Relaxed point defects in BaAg5 (P6/mmm)

Each is one defect in a periodic cell, named by the atoms that it adds and removes. Nearby atoms may have rearranged, and its site needn't be the most stable one. Unless it was free, the lattice is the bulk crystal's, which may come from another functional.

One Ba vacancy (Ag45Ba8), relaxed in r2SCAN:
53
Lattice="-8.7767 -5.0672 0 8.7767 -5.0672 0 0 0 13.7662" pbc="T T T"
Ag 0 -7.049 0
Ba -2.926 -5.067 0
Ba 2.926 -5.067 0
Ag -6.104 -3.524 0
Ag 6.104 -3.524 0
Ag 0 -3.086 0
Ag -2.672 -1.543 0
Ag 2.672 -1.543 0
Ag 0 -5.067 2.206
Ag -4.388 -2.534 2.206
Ag 4.388 -2.534 2.206
Ag -1.493 -7.549 2.323
Ag 1.493 -7.549 2.323
Ag -5.791 -5.067 2.323
Ag 5.791 -5.067 2.323
Ag -1.493 -2.585 2.323
Ag 1.493 -2.585 2.323
Ba 0 0 4.361
Ag 0 -6.743 4.589
Ba -2.926 -5.067 4.594
Ba 2.926 -5.067 4.594
Ag -5.839 -3.371 4.589
Ag 0 -3.392 4.589
Ag 5.839 -3.371 4.589
Ag -2.937 -1.696 4.589
Ag 2.937 -1.696 4.589
Ag -1.455 -7.615 6.883
Ag 1.455 -7.615 6.883
Ag -5.868 -5.067 6.883
Ag 0 -5.067 6.883
Ag 5.868 -5.067 6.883
Ag -4.388 -2.534 6.883
Ag -1.455 -2.519 6.883
Ag 1.455 -2.519 6.883
Ag 4.388 -2.534 6.883
Ag 0 -6.743 9.177
Ba -2.926 -5.067 9.172
Ba 2.926 -5.067 9.172
Ag -5.839 -3.371 9.177
Ag 0 -3.392 9.177
Ag 5.839 -3.371 9.177
Ag -2.937 -1.696 9.177
Ag 2.937 -1.696 9.177
Ba 0 0 9.405
Ag -1.493 -7.549 11.443
Ag 1.493 -7.549 11.443
Ag -5.791 -5.067 11.443
Ag 5.791 -5.067 11.443
Ag -1.493 -2.585 11.443
Ag 1.493 -2.585 11.443
Ag 0 -5.067 11.56
Ag -4.388 -2.534 11.56
Ag 4.388 -2.534 11.56
